Relaxed point defects in SeTeGe2 (R3m)

Each is one defect in a periodic cell, named by the atoms that it adds and removes. Nearby atoms may have rearranged, and its site needn't be the most stable one. Unless it was free, the lattice is the bulk crystal's, which may come from another functional.

One Se vacancy (Ge24Se11Te12, charge +2), loosely relaxed in r2SCAN+rVV10:
47
Lattice="-7.7894 2.2486 -7.9268 -1.9473 -7.8701 -7.9268 -9.7367 1.1243 7.9268" pbc="T T T"
Ge -9.746 -3.423 -12.827
Te -9.711 -5.612 -11.245
Se -11.677 -4.516 -7.995
Se -7.826 -4.521 -7.986
Se -3.965 -4.522 -7.975
Se -5.898 -1.176 -7.965
Se -15.536 -4.44 -7.942
Se -9.729 -1.185 -7.937
Ge -7.851 -6.714 -6.702
Ge -9.741 -3.447 -6.694
Ge -5.86 -3.382 -6.717
Ge -13.516 -3.323 -6.713
Ge -11.666 0.024 -6.65
Ge -4.215 -6.567 -6.597
Ge -17.175 -3.187 -6.577
Ge -7.805 -0.371 -6.578
Ge -5.873 1.131 -4.884
Ge -5.834 -5.658 -4.753
Ge -13.64 -5.626 -4.844
Ge -9.787 -5.649 -4.821
Ge -11.666 -2.252 -4.787
Ge -15.552 -2.229 -4.792
Ge -3.878 -2.239 -4.826
Ge -13.627 1.139 -4.786
Ge -9.735 1.123 -4.798
Ge -7.804 -2.228 -4.731
Te -15.57 -4.486 -3.334
Te -11.691 -4.516 -3.274
Te -7.793 -4.507 -3.336
Te -3.868 -4.492 -3.315
Te -17.527 -1.128 -3.342
Te -13.597 -1.102 -3.285
Te -5.814 -1.122 -3.295
Te -9.726 -1.129 -3.245
Te -11.687 2.263 -3.242
Se -5.78 -3.331 -0.059
Se -11.711 -0.006 -0.063
Se -7.807 0.009 -0.069
Se -9.644 -3.372 -0.021
Se -3.935 0.036 -0.024
Ge -11.654 -2.241 1.225
Ge -7.692 -2.18 1.221
Ge -13.617 1.145 1.24
Ge -9.75 1.112 1.206
Ge -9.762 -1.129 3.076
Te -11.667 0.013 4.626
Te -7.821 -0.001 4.64

One Se vacancy (Ge24Se11Te12, charge -2), loosely relaxed in r2SCAN+rVV10:
47
Lattice="-7.7894 2.2486 -7.9268 -1.9473 -7.8701 -7.9268 -9.7367 1.1243 7.9268" pbc="T T T"
Ge -9.769 -3.345 -12.68
Te -9.708 -5.621 -11.205
Se -15.623 -4.504 -7.899
Se -11.712 -4.487 -7.911
Se -7.831 -4.535 -7.9
Se -3.917 -4.447 -7.92
Se -9.766 -1.174 -7.905
Se -5.806 -1.196 -7.927
Se -13.61 -1.117 -7.891
Ge -17.844 -3.495 -6.881
Ge -7.725 0.198 -6.897
Ge -3.72 -6.702 -6.812
Ge -7.788 -6.763 -6.632
Ge -9.749 -3.397 -6.588
Ge -5.908 -3.398 -6.589
Ge -13.599 -3.302 -6.583
Ge -11.6 0.05 -6.63
Ge -16.03 -2.508 -5.227
Ge -7.761 -1.85 -5.139
Ge -5.698 -5.699 -4.931
Ge -13.596 -5.625 -4.791
Ge -9.621 -5.591 -4.761
Ge -11.727 -2.269 -4.762
Ge -3.881 -2.264 -4.764
Ge -13.636 1.047 -4.773
Ge -9.744 1.106 -4.821
Ge -5.843 1.079 -4.787
Te -7.69 -4.494 -3.371
Te -15.561 -4.433 -3.365
Te -17.454 -1.149 -3.355
Te -9.643 -1.142 -3.355
Te -13.645 -1.158 -3.299
Te -5.878 -1.162 -3.294
Te -11.648 2.271 -3.311
Te -11.638 -4.524 -3.249
Te -3.911 -4.515 -3.234
Se -9.743 -3.354 0.024
Se -11.661 0.033 0.001
Se -7.781 -0.04 0.02
Se -3.87 0.001 0.015
Ge -7.695 -2.258 1.349
Ge -11.664 -2.222 1.267
Ge -13.633 1.143 1.269
Ge -9.704 1.147 1.288
Ge -9.731 -1.101 3.136
Te -11.668 0.014 4.692
Te -7.788 -0.009 4.659

One Se vacancy (Ge24Se11Te12, charge -3, atomic moments summing to 0.6 μB), loosely relaxed in r2SCAN+rVV10:
47
Lattice="-7.7894 2.2486 -7.9268 -1.9473 -7.8701 -7.9268 -9.7367 1.1243 7.9268" pbc="T T T"
Ge -9.814 -3.382 -12.735
Te -9.705 -5.613 -11.233
Se -15.559 -4.53 -7.903
Se -11.696 -4.495 -7.889
Se -7.823 -4.538 -7.888
Se -9.78 -1.173 -7.895
Se -13.626 -1.123 -7.878
Ge -17.863 -3.507 -6.95
Ge -7.722 0.247 -6.894
Ge -3.664 -6.744 -6.821
Ge -7.783 -6.76 -6.603
Ge -9.72 -3.393 -6.567
Ge -5.865 -3.378 -6.572
Ge -13.601 -3.32 -6.571
Ge -11.616 0.047 -6.621
Ge -16.076 -2.53 -5.256
Ge -7.766 -1.813 -5.158
Ge -5.682 -5.707 -4.934
Ge -13.608 -5.632 -4.791
Ge -9.619 -5.589 -4.756
Ge -11.729 -2.26 -4.769
Ge -3.919 -2.297 -4.785
Ge -13.639 1.043 -4.766
Ge -9.748 1.128 -4.845
Ge -5.86 1.066 -4.828
Te -7.69 -4.483 -3.354
Te -15.579 -4.439 -3.378
Te -17.484 -1.176 -3.374
Te -9.642 -1.125 -3.367
Te -11.644 -4.512 -3.253
Te -13.646 -1.162 -3.293
Te -5.88 -1.16 -3.312
Te -11.637 2.266 -3.309
Te -3.924 -4.503 -3.236
Se -13.637 -3.314 0.021
Se -9.755 -3.325 0.028
Se -15.527 -0.05 0.014
Se -11.648 0.026 0.024
Se -7.778 -0.032 0.041
Se -3.903 -0.008 0.03
Ge -11.649 -2.203 1.288
Ge -13.596 1.166 1.288
Ge -9.681 1.161 1.33
Ge -7.707 -2.256 1.371
Ge -9.736 -1.123 3.138
Te -11.678 -0.002 4.677
Te -7.788 -0.01 4.667

One Te vacancy (Ge24Se12Te11, charge -2), loosely relaxed in r2SCAN+rVV10:
47
Lattice="-7.7894 2.2486 -7.9268 -1.9473 -7.8701 -7.9268 -9.7367 1.1243 7.9268" pbc="T T T"
Ge -9.769 -3.713 -12.509
Te -6.009 -5.604 -11.253
Se -15.622 -4.486 -7.972
Se -11.687 -4.452 -7.973
Se -7.796 -4.538 -8.002
Se -9.703 -1.075 -7.905
Ge -7.643 -0.059 -6.817
Ge -7.805 -6.749 -6.687
Ge -3.843 -6.712 -6.713
Ge -17.512 -3.386 -6.669
Ge -9.735 -3.397 -6.701
Ge -5.822 -3.386 -6.714
Ge -13.677 -3.243 -6.705
Ge -11.126 0.295 -6.263
Ge -9.77 -5.628 -4.854
Ge -15.676 -2.26 -4.862
Ge -11.753 -2.201 -4.945
Ge -3.857 -2.22 -4.906
Ge -13.617 1.063 -4.927
Ge -13.729 -5.566 -4.828
Ge -5.796 -5.648 -4.847
Ge -7.771 -2.29 -4.85
Ge -6.252 1.171 -4.703
Ge -9.249 1.27 -4.65
Te -11.696 -4.44 -3.363
Te -13.64 -1.127 -3.361
Te -9.702 -1.122 -3.364
Te -11.52 2.227 -3.358
Te -7.785 -4.544 -3.322
Te -3.897 -4.471 -3.31
Te -17.564 -1.093 -3.338
Te -5.867 -1.103 -3.327
Se -5.973 -3.368 -0.052
Se -15.531 -0.067 -0.145
Se -7.857 0.035 -0.058
Se -13.595 -3.393 -0.018
Se -9.834 -3.422 0.039
Se -3.848 -0.025 0.048
Se -11.765 0.137 -0.013
Ge -7.761 -2.245 1.23
Ge -9.873 1.139 1.218
Ge -13.644 1.181 1.286
Ge -11.699 -2.788 1.654
Ge -9.787 -1.09 2.991
Te -11.696 0.043 4.574
Te -7.767 -0.015 4.558
Se -9.742 1.12 7.83

One Te vacancy (Ge24Se12Te11, charge -3, atomic moments summing to 0.6 μB), loosely relaxed in r2SCAN+rVV10:
47
Lattice="-7.7894 2.2486 -7.9268 -1.9473 -7.8701 -7.9268 -9.7367 1.1243 7.9268" pbc="T T T"
Ge -9.77 -3.769 -12.494
Se -15.633 -4.493 -7.974
Se -7.808 -4.52 -7.991
Se -11.698 -4.448 -7.988
Se -9.701 -1.075 -7.912
Ge -7.805 -6.747 -6.692
Ge -3.869 -6.717 -6.692
Ge -17.506 -3.417 -6.658
Ge -9.734 -3.357 -6.699
Ge -5.813 -3.36 -6.699
Ge -13.661 -3.245 -6.714
Ge -7.654 -0.016 -6.737
Ge -11.086 0.314 -6.245
Ge -11.741 -2.191 -4.96
Ge -5.824 -5.662 -4.864
Ge -13.69 -5.58 -4.861
Ge -9.778 -5.636 -4.889
Ge -15.666 -2.269 -4.88
Ge -7.789 -2.275 -4.861
Ge -3.878 -2.237 -4.916
Ge -13.623 1.078 -4.94
Ge -6.192 1.207 -4.696
Ge -9.23 1.334 -4.584
Te -11.695 -4.438 -3.372
Te -17.554 -1.107 -3.354
Te -13.636 -1.12 -3.376
Te -9.703 -1.102 -3.359
Te -11.594 2.239 -3.358
Te -15.695 -4.484 -3.337
Te -7.8 -4.526 -3.345
Te -3.906 -4.495 -3.322
Te -5.858 -1.116 -3.331
Se -5.971 -3.381 -0.058
Se -15.546 -0.056 -0.111
Se -7.838 0.022 -0.064
Se -13.604 -3.401 -0.005
Se -9.832 -3.448 0.044
Se -3.859 -0.036 0.034
Se -11.746 0.115 0.004
Ge -7.755 -2.249 1.223
Ge -9.879 1.156 1.217
Ge -13.667 1.189 1.302
Ge -11.692 -2.823 1.664
Ge -9.795 -1.099 2.963
Te -7.776 -0.011 4.542
Te -11.694 0.03 4.557
Se -9.754 1.102 7.859

One Ge vacancy (Ge23Se12Te12, charge -2), relaxed in r2SCAN+rVV10:
47
Lattice="-7.7894 2.2486 -7.9268 -1.9473 -7.8701 -7.9268 -9.7367 1.1243 7.9268" pbc="T T T"
Ge -9.766 -3.352 -12.817
Te -9.72 -5.621 -11.267
Se -15.518 -4.533 -7.92
Se -11.671 -4.512 -7.917
Se -7.798 -4.499 -7.923
Se -9.781 -1.179 -7.93
Ge -3.835 -6.8 -6.711
Ge -13.673 -3.45 -6.69
Ge -5.786 -3.331 -6.663
Ge -11.716 -0.022 -6.669
Ge -7.818 0.092 -6.712
Ge -7.775 -6.737 -6.646
Ge -9.709 -3.369 -6.639
Ge -3.889 -2.258 -4.851
Ge -15.568 -2.235 -4.863
Ge -5.843 1.091 -4.907
Ge -13.649 -5.632 -4.81
Ge -9.738 -5.622 -4.792
Ge -5.848 -5.632 -4.838
Ge -11.709 -2.267 -4.822
Ge -7.795 -2.25 -4.842
Ge -13.658 1.124 -4.815
Ge -9.742 1.117 -4.842
Te -15.583 -4.492 -3.32
Te -11.673 -4.491 -3.27
Te -7.767 -4.479 -3.281
Te -3.875 -4.505 -3.313
Te -17.521 -1.13 -3.309
Te -13.637 -1.131 -3.29
Te -9.733 -1.118 -3.307
Te -5.837 -1.095 -3.327
Te -11.667 2.249 -3.3
Se -13.629 -3.372 -0.011
Se -5.894 -3.403 -0.01
Se -9.741 -3.318 0.021
Se -15.585 0.009 -0.014
Se -11.644 0.01 -0.008
Se -7.796 0.019 -0.001
Se -3.963 -0.014 -0.003
Se -0.105 -0.05 -0.036
Ge -11.573 -2.23 1.248
Ge -7.879 -2.247 1.232
Ge -13.56 1.221 1.237
Ge -9.704 1.145 1.292
Ge -9.751 -1.133 3.126
Te -11.686 0.002 4.644
Te -7.778 0.003 4.661

One interstitial Se atom (Ge24Se13Te12, charge -2), loosely relaxed in r2SCAN+rVV10:
49
Lattice="-7.7894 2.2486 -7.9268 -1.9473 -7.8701 -7.9268 -9.7367 1.1243 7.9268" pbc="T T T"
Se -9.75 -5.616 -15.828
Ge -9.709 -3.168 -12.855
Te -9.764 -5.549 -11.157
Te -7.798 -2.232 -11.091
Se -4.249 -4.648 -8.156
Se -7.894 -4.479 -7.857
Se -9.776 -1.107 -7.85
Se -5.885 -1.071 -7.906
Se -15.548 -4.453 -7.805
Se -11.69 -4.418 -7.832
Se -13.596 -1.122 -7.826
Ge -3.921 -6.664 -6.682
Ge -5.837 -3.348 -6.664
Ge -7.859 -6.765 -6.623
Ge -17.493 -3.314 -6.637
Ge -9.737 -3.327 -6.554
Ge -7.758 0.063 -6.602
Ge -13.574 -3.315 -6.516
Ge -11.641 0.03 -6.543
Ge -5.809 -5.567 -4.892
Ge -7.741 -2.182 -4.772
Ge -3.877 -2.177 -4.805
Ge -9.691 1.195 -4.788
Ge -13.661 -5.657 -4.745
Ge -9.72 -5.658 -4.678
Ge -15.673 -2.223 -4.749
Ge -11.699 -2.208 -4.749
Ge -5.931 1.134 -4.726
Ge -13.695 1.218 -4.691
Te -15.607 -4.492 -3.286
Te -3.893 -4.469 -3.304
Te -7.713 -4.447 -3.327
Te -13.662 -1.097 -3.264
Te -9.72 -1.07 -3.275
Te -11.639 2.338 -3.333
Te -11.698 -4.475 -3.25
Te -5.901 -1.054 -3.151
Te -1.963 -1.065 -3.125
Ge -11.637 -2.198 -0.585
Se -11.821 0.562 -0.388
Se -9.339 -3.698 -0.323
Se -7.881 -0.024 -0.002
Se -3.955 -0.04 0.055
Ge -7.831 -2.315 1.245
Ge -9.87 1.13 1.208
Ge -13.578 1.182 1.272
Se -11.484 -1.987 1.812
Ge -9.578 -0.977 3.362
Te -7.57 0.154 5.003

One interstitial Te atom (Ge24Se12Te13, charge -2), loosely relaxed in r2SCAN+rVV10:
49
Lattice="-7.7894 2.2486 -7.9268 -1.9473 -7.8701 -7.9268 -9.7367 1.1243 7.9268" pbc="T T T"
Ge -9.687 -3.16 -12.799
Te -9.757 -5.548 -11.194
Te -7.804 -2.312 -10.965
Se -4.215 -4.612 -8.144
Se -1.972 -7.864 -7.906
Se -9.799 -1.11 -7.86
Se -5.896 -1.102 -7.929
Se -7.897 -4.489 -7.847
Se -11.699 -4.412 -7.816
Se -13.62 -1.116 -7.82
Se -15.544 -4.442 -7.747
Ge -3.908 -6.639 -6.698
Ge -5.833 -3.339 -6.662
Ge -7.865 -6.768 -6.619
Ge -17.519 -3.321 -6.649
Ge -9.77 -3.326 -6.563
Ge -11.669 0.027 -6.551
Ge -7.766 0.044 -6.619
Ge -13.557 -3.311 -6.508
Ge -5.801 -5.552 -4.932
Ge -11.721 -2.205 -4.752
Ge -7.752 -2.194 -4.792
Ge -9.711 1.192 -4.814
Ge -13.658 -5.703 -4.742
Ge -9.749 -5.686 -4.691
Ge -15.691 -2.24 -4.726
Ge -3.903 -2.162 -4.74
Ge -5.928 1.115 -4.747
Ge -13.712 1.235 -4.671
Te -7.711 -4.469 -3.36
Te -11.635 2.373 -3.362
Te -15.61 -4.525 -3.286
Te -11.707 -4.487 -3.261
Te -3.905 -4.468 -3.287
Te -13.683 -1.092 -3.258
Te -9.724 -1.072 -3.284
Te -5.929 -1.053 -3.132
Te -2.011 -1.039 -3.007
Ge -11.611 -2.213 -0.795
Se -11.851 0.661 -0.559
Se -9.349 -3.783 -0.406
Se -7.876 -0.044 -0.018
Se -3.96 -0.023 0.061
Ge -7.926 -2.329 1.218
Ge -9.931 0.984 1.189
Ge -13.535 1.131 1.193
Te -11.252 -1.747 1.719
Ge -9.477 -0.969 3.708
Te -7.437 0.245 5.124

One interstitial Ge atom (Ge25Se12Te12, charge +4), loosely relaxed in r2SCAN+rVV10:
49
Lattice="-7.7894 2.2486 -7.9268 -1.9473 -7.8701 -7.9268 -9.7367 1.1243 7.9268" pbc="T T T"
Ge -9.686 -3.379 -12.675
Te -9.711 -5.634 -11.184
Se -15.589 -4.501 -7.951
Se -11.667 -4.471 -7.977
Se -7.826 -4.546 -7.977
Se -9.763 -1.097 -7.962
Ge -5.846 -3.355 -7.051
Ge -7.899 -6.827 -6.779
Ge -17.529 -3.372 -6.67
Ge -13.634 -3.308 -6.71
Ge -9.793 -3.297 -6.695
Ge -11.729 0.017 -6.683
Ge -7.832 0.033 -6.666
Ge -3.886 -6.759 -6.614
Ge -6.288 -6.089 -4.93
Ge -9.872 -5.709 -4.865
Ge -13.607 -5.569 -4.787
Ge -15.58 -2.273 -4.812
Ge -11.703 -2.223 -4.801
Ge -8.013 -2.156 -4.819
Ge -13.669 1.038 -4.752
Ge -9.731 1.136 -4.754
Ge -5.857 1.131 -4.83
Ge -3.526 -2.025 -4.73
Ge -5.556 -3.698 -4.568
Te -15.593 -4.518 -3.297
Te -11.658 -4.467 -3.285
Te -7.905 -4.534 -3.31
Te -13.656 -1.173 -3.259
Te -17.456 -1.133 -3.252
Te -5.835 -1.134 -3.305
Te -9.818 -1.077 -3.208
Te -11.674 2.171 -3.181
Te -3.529 -4.342 -3.041
Se -5.901 -3.352 -0.062
Se -11.659 0.041 -0.08
Se -7.853 -0.041 -0.073
Se -13.599 -3.373 -0.027
Se -9.785 -3.389 -0.027
Se -15.557 0.031 -0.029
Se -3.959 0.019 -0.017
Se -0.055 -0.002 -0.009
Ge -9.763 1.17 1.219
Ge -7.79 -2.3 1.25
Ge -11.625 -2.188 1.26
Ge -13.542 1.195 1.259
Ge -9.695 -1.115 3.192
Te -7.753 0.03 4.686
Te -11.493 0.179 4.786

One interstitial Ge atom (Ge25Se12Te12, charge +2), relaxed in r2SCAN+rVV10:
49
Lattice="-7.7894 2.2486 -7.9268 -1.9473 -7.8701 -7.9268 -9.7367 1.1243 7.9268" pbc="T T T"
Ge -9.643 -3.396 -12.789
Te -9.689 -5.591 -11.222
Se -15.541 -4.453 -8.001
Se -11.698 -4.528 -7.976
Se -7.86 -4.534 -7.988
Se -13.634 -1.067 -7.844
Se -9.833 -1.111 -7.823
Ge -7.905 -6.716 -6.671
Ge -9.755 -3.472 -6.677
Ge -13.587 -3.416 -6.673
Ge -5.851 -3.356 -6.735
Ge -17.449 -3.313 -6.739
Ge -7.679 0.135 -6.662
Ge -3.776 -6.673 -6.641
Ge -11.65 0.007 -6.368
Ge -3.92 -2.243 -4.995
Ge -5.918 -5.691 -4.899
Ge -7.865 -2.336 -4.869
Ge -5.831 1.193 -4.856
Ge -13.652 -5.58 -4.84
Ge -9.763 -5.642 -4.775
Ge -15.549 -2.259 -4.782
Ge -9.714 1.118 -4.76
Ge -11.705 -2.257 -4.742
Ge -13.65 1.11 -4.731
Te -3.905 -4.506 -3.453
Te -5.85 -1.107 -3.431
Te -15.562 -4.511 -3.283
Te -11.693 -4.526 -3.266
Te -7.78 -4.523 -3.299
Te -17.511 -1.114 -3.279
Te -9.695 -1.148 -3.273
Te -11.663 2.278 -3.272
Te -13.632 -1.133 -3.222
Ge -3.904 -2.268 -1.517
Se -11.659 -6.701 -0.053
Se -13.638 -3.402 -0.064
Se -9.703 -3.352 -0.08
Se -15.617 0.025 -0.067
Se -11.69 -0.004 -0.108
Se -7.826 -0.011 -0.062
Se -3.897 -0.087 0.134
Ge -11.669 -2.229 1.174
Ge -13.6 1.128 1.168
Ge -9.771 1.116 1.214
Ge -7.844 -2.152 1.275
Ge -9.68 -1.194 3.071
Te -11.668 -0.03 4.509
Te -7.817 -0.002 4.666

One interstitial Ge atom (Ge25Se12Te12, charge +3, atomic moments summing to 0.7 μB), loosely relaxed in r2SCAN+rVV10:
49
Lattice="-7.7894 2.2486 -7.9268 -1.9473 -7.8701 -7.9268 -9.7367 1.1243 7.9268" pbc="T T T"
Ge -9.717 -3.366 -12.657
Te -9.724 -5.63 -11.188
Se -7.969 -4.598 -8.068
Se -11.722 -4.476 -7.972
Se -1.983 -7.854 -7.914
Se -15.601 -4.488 -7.931
Se -9.733 -1.102 -7.921
Ge -5.877 -3.377 -7.15
Ge -7.933 -6.787 -6.801
Ge -13.64 -3.316 -6.689
Ge -9.789 -3.33 -6.694
Ge -11.703 0.03 -6.665
Ge -7.775 0.038 -6.653
Ge -3.847 -6.716 -6.609
Ge -17.513 -3.362 -6.636
Ge -6.313 -6.076 -4.943
Ge -9.866 -5.698 -4.878
Ge -13.613 -5.576 -4.783
Ge -15.571 -2.269 -4.795
Ge -11.701 -2.226 -4.812
Ge -7.943 -2.174 -4.825
Ge -13.674 1.035 -4.76
Ge -9.734 1.128 -4.778
Ge -5.867 1.135 -4.808
Ge -3.586 -2.015 -4.707
Ge -5.5 -3.734 -4.622
Te -15.588 -4.508 -3.282
Te -11.654 -4.47 -3.298
Te -7.903 -4.547 -3.311
Te -13.635 -1.162 -3.25
Te -5.824 -1.103 -3.274
Te -17.459 -1.14 -3.25
Te -9.79 -1.092 -3.237
Te -11.672 2.167 -3.204
Te -3.523 -4.356 -2.982
Se -13.506 -3.404 -0.066
Se -7.88 -0.063 -0.064
Se -11.68 0.034 -0.069
Se -15.563 0.116 -0.071
Se -9.753 -3.391 0.002
Se -5.887 -3.357 -0.042
Se -3.966 0.037 0.004
Ge -9.784 1.168 1.227
Ge -7.779 -2.3 1.268
Ge -11.629 -2.204 1.268
Ge -13.57 1.184 1.258
Ge -9.701 -1.118 3.191
Te -7.757 0.038 4.674
Te -11.495 0.166 4.787

One interstitial Ge atom (Ge25Se12Te12, charge +1, atomic moments summing to 0.5 μB), relaxed in r2SCAN+rVV10:
49
Lattice="-7.7894 2.2486 -7.9268 -1.9473 -7.8701 -7.9268 -9.7367 1.1243 7.9268" pbc="T T T"
Ge -9.655 -3.402 -12.8
Te -9.694 -5.591 -11.239
Se -15.544 -4.501 -8.007
Se -11.676 -4.535 -7.969
Se -7.841 -4.541 -7.969
Se -9.845 -1.136 -7.826
Ge -7.882 -6.711 -6.656
Ge -3.774 -6.678 -6.652
Ge -13.582 -3.455 -6.668
Ge -9.732 -3.471 -6.658
Ge -5.825 -3.354 -6.711
Ge -17.436 -3.305 -6.748
Ge -7.682 0.124 -6.672
Ge -11.673 0 -6.388
Ge -3.891 -2.226 -4.968
Ge -5.907 -5.681 -4.888
Ge -13.66 -5.569 -4.857
Ge -7.869 -2.338 -4.873
Ge -5.848 1.205 -4.885
Ge -9.784 -5.655 -4.777
Ge -15.562 -2.263 -4.807
Ge -11.715 -2.277 -4.757
Ge -9.729 1.113 -4.779
Ge -13.662 1.107 -4.731
Te -3.903 -4.504 -3.43
Te -5.854 -1.092 -3.44
Te -15.575 -4.509 -3.309
Te -11.701 -4.518 -3.272
Te -7.781 -4.525 -3.3
Te -17.508 -1.115 -3.289
Te -9.7 -1.145 -3.29
Te -11.659 2.271 -3.279
Te -13.637 -1.144 -3.241
Ge -3.925 -2.276 -1.543
Se -11.658 -6.706 -0.062
Se -13.632 -3.391 -0.055
Se -9.711 -3.318 -0.078
Se -15.609 0.014 -0.054
Se -11.687 0.006 -0.089
Se -7.821 0.007 -0.054
Se -5.867 -3.298 0.085
Se -3.902 -0.091 0.125
Ge -11.652 -2.213 1.186
Ge -13.588 1.149 1.184
Ge -9.747 1.134 1.227
Ge -7.833 -2.131 1.281
Ge -9.698 -1.19 3.082
Te -11.661 -0.029 4.566
Te -7.821 -0.016 4.679

Se in place of one Ge atom (Ge23Se13Te12, charge +2), loosely relaxed in r2SCAN+rVV10:
48
Lattice="-7.7894 2.2486 -7.9268 -1.9473 -7.8701 -7.9268 -9.7367 1.1243 7.9268" pbc="T T T"
Ge -9.739 -3.407 -12.74
Te -9.751 -5.624 -11.217
Se -15.609 -4.481 -7.965
Se -9.744 -1.12 -8.02
Se -11.669 -4.507 -7.924
Se -7.828 -4.514 -7.944
Ge -11.642 0.019 -6.75
Ge -7.75 -6.741 -6.686
Ge -3.882 -6.745 -6.74
Ge -17.521 -3.351 -6.674
Ge -13.638 -3.345 -6.701
Ge -9.722 -3.349 -6.674
Ge -5.835 -3.346 -6.747
Ge -7.799 0.013 -6.746
Ge -5.815 -5.67 -4.874
Ge -11.677 -2.205 -4.873
Ge -7.784 -2.226 -4.876
Ge -13.644 -5.62 -4.78
Ge -15.591 -2.268 -4.779
Ge -3.877 -2.247 -4.8
Ge -13.628 1.1 -4.834
Ge -9.725 1.111 -4.849
Ge -5.862 1.12 -4.8
Se -9.768 -5.574 -4.673
Te -15.596 -4.493 -3.263
Te -7.782 -4.497 -3.338
Te -3.916 -4.497 -3.307
Te -11.784 -4.327 -3.264
Te -17.544 -1.155 -3.272
Te -13.584 -1.135 -3.3
Te -9.716 -1.12 -3.329
Te -5.853 -1.136 -3.299
Te -11.66 2.239 -3.33
Se -13.633 -3.383 -0.072
Se -5.849 -3.372 -0.07
Se -15.586 0.015 -0.101
Se -3.901 -0.01 -0.082
Se -9.745 -3.401 -0.034
Se -11.687 0.006 -0.031
Se -7.782 0.022 0.002
Ge -11.679 -2.248 1.238
Ge -7.772 -2.242 1.233
Ge -13.656 1.153 1.223
Ge -9.77 1.11 1.251
Ge -9.702 -1.145 3.166
Te -7.696 -0.244 4.744
Te -11.649 0.009 4.657
Se -9.747 1.102 7.859

Se in place of one Ge atom (Ge23Se13Te12, charge +1, atomic moments summing to 0.6 μB), loosely relaxed in r2SCAN+rVV10:
48
Lattice="-7.7894 2.2486 -7.9268 -1.9473 -7.8701 -7.9268 -9.7367 1.1243 7.9268" pbc="T T T"
Ge -9.739 -3.402 -12.765
Te -9.739 -5.63 -11.242
Se -15.599 -4.502 -7.971
Se -9.741 -1.117 -8.013
Se -11.655 -4.537 -7.916
Se -7.821 -4.518 -7.912
Ge -11.639 0.019 -6.754
Ge -7.76 -6.747 -6.657
Ge -3.883 -6.744 -6.714
Ge -17.516 -3.359 -6.693
Ge -9.721 -3.357 -6.652
Ge -5.83 -3.353 -6.693
Ge -13.631 -3.343 -6.716
Ge -7.797 0.014 -6.728
Ge -11.682 -2.213 -4.897
Ge -7.784 -2.236 -4.852
Ge -13.63 1.116 -4.855
Ge -9.741 1.117 -4.857
Ge -13.663 -5.63 -4.816
Ge -5.829 -5.64 -4.837
Ge -15.585 -2.261 -4.832
Ge -3.886 -2.249 -4.804
Ge -5.867 1.122 -4.843
Se -9.794 -5.591 -4.681
Te -15.604 -4.492 -3.304
Te -7.719 -4.451 -3.281
Te -3.869 -4.503 -3.304
Te -11.801 -4.339 -3.294
Te -17.53 -1.169 -3.306
Te -13.587 -1.134 -3.332
Te -9.731 -1.119 -3.338
Te -5.839 -1.109 -3.305
Te -11.66 2.241 -3.328
Se -5.868 -3.374 -0.085
Se -15.578 -0.002 -0.056
Se -3.905 0.001 -0.068
Se -13.636 -3.374 -0.041
Se -9.764 -3.385 -0.034
Se -11.694 -0.003 -0.025
Se -7.81 0.035 0.022
Ge -7.772 -2.249 1.231
Ge -13.632 1.141 1.233
Ge -11.673 -2.24 1.254
Ge -9.751 1.125 1.295
Ge -9.717 -1.144 3.146
Te -11.652 0.016 4.645
Te -7.707 -0.265 4.731
Se -9.762 1.105 7.865

Te in place of one Ge atom (Ge23Se12Te13, charge +2), relaxed in r2SCAN+rVV10:
48
Lattice="-7.7894 2.2486 -7.9268 -1.9473 -7.8701 -7.9268 -9.7367 1.1243 7.9268" pbc="T T T"
Ge -9.754 -3.357 -12.789
Te -9.713 -5.608 -11.306
Se -15.339 -4.856 -7.983
Se -7.775 -4.497 -7.952
Se -9.735 -1.176 -7.966
Se -11.601 -4.512 -7.948
Se -3.953 -4.485 -7.93
Se -5.865 -1.193 -7.924
Te -17.403 -3.347 -7.11
Ge -7.775 -6.702 -6.66
Ge -3.964 -6.719 -6.679
Ge -13.525 -3.389 -6.706
Ge -9.678 -3.387 -6.659
Ge -7.81 -0.066 -6.671
Ge -11.684 -0.002 -6.711
Ge -5.853 -3.386 -6.63
Ge -15.588 -2.261 -4.879
Ge -5.84 1.1 -4.862
Ge -13.61 -5.65 -4.754
Ge -9.73 -5.623 -4.763
Ge -5.843 -5.616 -4.755
Ge -11.676 -2.263 -4.813
Ge -13.628 1.137 -4.816
Ge -9.738 1.113 -4.838
Ge -7.787 -2.26 -4.745
Ge -3.921 -2.259 -4.697
Te -15.591 -4.475 -3.337
Te -3.86 -4.524 -3.264
Te -17.509 -1.161 -3.335
Te -13.645 -1.138 -3.342
Te -9.754 -1.097 -3.29
Te -5.856 -1.086 -3.254
Te -11.664 2.229 -3.294
Te -11.67 -4.481 -3.241
Te -7.79 -4.494 -3.226
Se -5.852 -3.373 -0.052
Se -9.896 -2.935 -0.083
Se -0.183 -0.126 -0.097
Se -3.944 0.02 -0.037
Se -7.771 0.086 -0.023
Se -11.744 -0.01 0.053
Ge -7.802 -2.133 1.221
Ge -11.758 -2.177 1.32
Ge -13.636 0.991 1.34
Ge -9.714 1.157 1.294
Ge -9.725 -1.11 3.172
Te -11.678 -0.016 4.711
Te -7.76 0.004 4.686
